Relaxed structures from a DFT study of the etch step (*O)3Hf(OH) + HCl(g) → (*O)3HfCl + H2O(g) (HCl replacing OH; Hf in place of the reacting Si atom) on α-cristobalite SiO2(101) with 4.9 single silanols per nm²

They can include metastable forms, forms that only their symmetry keeps from distorting, and reference structures, such as a clean host or a free molecule. Many lattices were held, and may come from another functional. Learned potentials proposed many of the starting structures, and made any amorphous part.

A slab (1 Cl, 15 H, 1 Hf, 63 O and 31 Si atoms), relaxed in r2SCAN+rVV10 with the first 40 atoms held:
111
Lattice="12.8567 0 0 -2.0524 12.6918 0 0 0 25" pbc="T T F"
H 7.08 2.814 6
H 3.353 5.987 6
H -0.375 9.16 6
H 8.755 12.333 6
H 1.73 0.184 6.474
H 10.859 3.357 6.474
H 7.132 6.53 6.474
H 3.405 9.703 6.474
O 5.86 1.102 7.332
O 2.133 4.275 7.332
O 11.262 7.448 7.332
O 7.535 10.621 7.332
Si 6.589 2.542 7.355
Si 2.862 5.715 7.355
Si -0.866 8.888 7.355
Si 8.264 12.061 7.355
Si 2.254 0.294 7.843
O 9.266 0.518 7.774
Si 11.383 3.467 7.843
O 5.539 3.691 7.774
Si 7.656 6.64 7.843
O 1.812 6.864 7.774
Si 3.929 9.813 7.843
O 10.942 10.037 7.774
O 0 2.816 7.898
O 9.129 5.989 7.898
O 5.402 9.162 7.898
O 1.675 12.335 7.898
Si 5.232 0.017 8.345
O 2.383 1.84 8.29
Si 1.505 3.19 8.345
O 11.512 5.013 8.29
Si 10.634 6.363 8.345
O 7.785 8.186 8.29
Si 6.907 9.536 8.345
O 4.058 11.358 8.29
O 7.806 2.577 8.414
O 4.078 5.75 8.414
O 0.351 8.923 8.414
O 9.48 12.096 8.414
Si 10.777 11.238 8.85
Si 9.108 1.719 8.855
O 10.409 2.676 8.864
Si 5.379 4.891 8.854
O 6.68 5.848 8.864
Si 1.65 8.065 8.85
O 2.955 9.021 8.869
O -0.773 12.19 8.867
O 5.235 0.621 9.846
O 1.549 3.873 9.806
O 10.672 7.023 9.815
O 6.897 10.155 9.839
O 5.202 4.295 10.346
O 1.441 7.49 10.344
O 10.547 10.661 10.34
O 8.947 1.151 10.362
Si 4.439 0.437 11.237
O 0.183 2.177 11.224
O 9.129 5.438 11.213
O 5.605 8.338 11.244
O 1.622 11.697 11.23
Si 0.894 3.629 11.253
Si 9.984 6.81 11.252
Si 6.25 9.823 11.279
O 3.393 1.657 11.439
O -0.163 4.804 11.58
O 9.012 8.052 11.583
O 5.133 10.91 11.701
Si 9.519 1.449 11.856
Si 5.693 4.433 11.886
Si 1.939 7.684 11.872
Si 11.057 10.862 11.862
O 10.974 0.79 12.07
O 9.665 3.037 12.119
O 7.187 3.851 12.097
O 3.409 7.059 12.066
O -0.364 10.145 12.054
O -1.579 12.423 12.214
Si 12.521 1.125 12.348
Si 8.714 4.328 12.323
O 5.754 5.972 12.349
O 2.046 9.254 12.265
Si 1.159 10.601 12.331
O 2.051 3.702 12.39
O 11.138 6.78 12.389
Si 4.959 7.375 12.388
O 7.41 9.962 12.41
O 5.47 0.518 12.482
Si 3.304 2.715 12.674
Si -0.393 5.92 12.735
O 4.663 3.579 12.799
O 0.885 6.91 12.83
Si 8.751 9.129 12.765
O 8.509 0.77 12.912
O 9.993 10.162 12.859
Hf 4.977 12.248 13.079
O -0.11 1.778 13.822
O 8.924 4.961 13.81
O 5.064 8.076 13.842
O 1.369 11.333 13.777
H 0.808 1.754 14.139
O 2.92 1.931 14.052
H 3.341 1.075 14.204
H 9.829 4.912 14.153
O -0.748 5.2 14.152
H 5.94 8.21 14.224
O 8.435 8.386 14.173
H 8.813 7.513 14.328
H -0.304 4.369 14.359
H 1.602 10.782 14.53
Cl 4.702 11.413 15.258

A slab (1 Cl, 15 H, 1 Hf, 63 O and 31 Si atoms), relaxed in r2SCAN+rVV10 with the first 40 atoms held:
111
Lattice="12.8567 0 0 -2.0524 12.6918 0 0 0 25" pbc="T T F"
H 7.08 2.814 6
H 3.353 5.987 6
H -0.375 9.16 6
H 8.755 12.333 6
H 1.73 0.184 6.474
H 10.859 3.357 6.474
H 7.132 6.53 6.474
H 3.405 9.703 6.474
O 5.86 1.102 7.332
O 2.133 4.275 7.332
O 11.262 7.448 7.332
O 7.535 10.621 7.332
Si 6.589 2.542 7.355
Si 2.862 5.715 7.355
Si -0.866 8.888 7.355
Si 8.264 12.061 7.355
Si 2.254 0.295 7.843
O 9.267 0.518 7.774
Si 11.383 3.467 7.843
O 5.539 3.691 7.774
Si 7.656 6.64 7.843
O 1.812 6.864 7.774
Si 3.929 9.813 7.843
O 10.941 10.037 7.774
O 0 2.816 7.898
O 9.129 5.989 7.898
O 5.402 9.162 7.898
O 1.675 12.335 7.898
Si 5.232 0.017 8.345
O 2.383 1.84 8.29
Si 1.505 3.19 8.345
O 11.512 5.013 8.29
Si 10.634 6.363 8.345
O 7.785 8.186 8.29
Si 6.907 9.536 8.345
O 4.058 11.358 8.29
O 7.806 2.577 8.414
O 4.078 5.75 8.414
O 0.351 8.923 8.414
O 9.481 12.096 8.414
Si 10.777 11.238 8.85
Si 9.108 1.72 8.855
O 10.409 2.677 8.863
Si 5.379 4.892 8.854
O 6.68 5.848 8.864
Si 1.65 8.065 8.851
O 2.954 9.021 8.869
O -0.773 12.189 8.866
O 5.234 0.617 9.848
O 1.55 3.871 9.805
O 10.679 7.025 9.814
O 6.895 10.151 9.84
O 5.201 4.296 10.346
O 1.436 7.49 10.344
O 10.543 10.665 10.341
O 8.947 1.158 10.364
Si 4.438 0.433 11.239
O 0.187 2.167 11.218
O 9.129 5.432 11.197
Si 9.985 6.805 11.246
O 5.594 8.337 11.243
O 1.622 11.692 11.235
Si 0.893 3.622 11.25
Si 6.248 9.818 11.282
O 3.392 1.653 11.438
O -0.169 4.793 11.575
O 9.01 8.044 11.574
O 5.137 10.91 11.707
Si 9.515 1.454 11.86
Si 5.689 4.434 11.886
Si 1.929 7.679 11.875
Si 11.047 10.858 11.866
O 10.97 0.797 12.075
O 9.66 3.041 12.133
O 7.185 3.857 12.098
O 3.401 7.057 12.068
O -0.374 10.14 12.054
O -1.589 12.418 12.229
Si 12.519 1.127 12.35
Si 8.711 4.335 12.319
O 2.032 9.248 12.272
Si 1.148 10.597 12.331
O 2.048 3.698 12.388
O 5.747 5.973 12.353
O 11.134 6.77 12.387
Si 4.949 7.375 12.389
O 7.407 9.946 12.413
O 5.465 0.514 12.487
Si 3.302 2.712 12.672
Si -0.399 5.906 12.733
O 4.661 3.576 12.797
O 0.876 6.899 12.829
Si 8.749 9.112 12.765
O 8.503 0.772 12.912
O 9.985 10.153 12.86
Hf 4.974 12.247 13.085
O -0.108 1.796 13.817
O 8.92 4.994 13.796
O 5.055 8.077 13.843
O 1.351 11.341 13.773
H 0.81 1.769 14.134
O 2.916 1.927 14.05
H 9.823 4.942 14.144
O -0.75 5.174 14.145
H 3.338 1.071 14.202
H 5.93 8.215 14.226
O 8.452 8.352 14.168
H -0.355 4.309 14.311
H 8.756 7.442 14.267
H 1.424 10.789 14.557
Cl 4.715 11.424 15.267
